Relaxed structures from a DFT study of gaseous BMe3(NMe3); name: trimethyl(trimethylamine)boron

They can include metastable forms and fragments. An ion may have rearranged or come apart. Learned potentials proposed many of the starting structures.

The neutral form of BMe3(NMe3) (1 B, 6 C, 18 H and 1 N atoms, singlet), relaxed in ωB97X-D3(BJ):
26
pbc="F F F"
B 0.215 -0.22 -0.815
C 1.84 -0.27 -0.887
H 2.333 0.717 -0.848
H 2.325 -0.913 -0.13
H 2.114 -0.705 -1.864
C -0.394 0.924 -1.799
H -0.108 1.962 -1.548
H 0.012 0.742 -2.809
H -1.493 0.9 -1.907
C -0.444 -1.678 -1.11
H 0.04 -2.517 -0.58
H -0.316 -1.887 -2.186
H -1.531 -1.75 -0.922
C 0.597 1.369 1.268
N -0.214 0.219 0.813
C -1.643 0.595 0.885
C 0.02 -0.915 1.732
H 1.646 1.064 1.349
H 0.24 1.718 2.25
H 0.517 2.18 0.535
H -1.939 0.756 1.935
H -1.807 1.516 0.315
H -2.25 -0.207 0.449
H 1.049 -1.274 1.607
H -0.138 -0.596 2.775
H -0.672 -1.729 1.491

The cation of BMe3(NMe3) (1 B, 6 C, 18 H and 1 N atoms, charge +1, doublet), relaxed in ωB97X-D3(BJ):
26
pbc="F F F"
B 0.116 -0.177 -0.74
C 2.234 -0.149 -0.526
H 2.428 0.923 -0.438
H 2.345 -0.768 0.369
H 2.502 -0.618 -1.476
C 0.005 0.985 -1.803
H 0.156 2.014 -1.448
H 0.685 0.815 -2.65
H -1.013 0.931 -2.234
C -0.022 -1.688 -1.173
H 0.468 -2.429 -0.525
H 0.353 -1.832 -2.196
H -1.096 -1.952 -1.198
C 0.216 1.351 1.366
N -0.447 0.173 0.728
C -1.898 0.508 0.523
C -0.367 -0.98 1.674
H 1.239 1.087 1.655
H -0.349 1.632 2.266
H 0.229 2.193 0.666
H -2.374 0.633 1.505
H -1.98 1.438 -0.05
H -2.387 -0.309 -0.022
H 0.676 -1.3 1.78
H -0.753 -0.667 2.654
H -0.969 -1.812 1.294
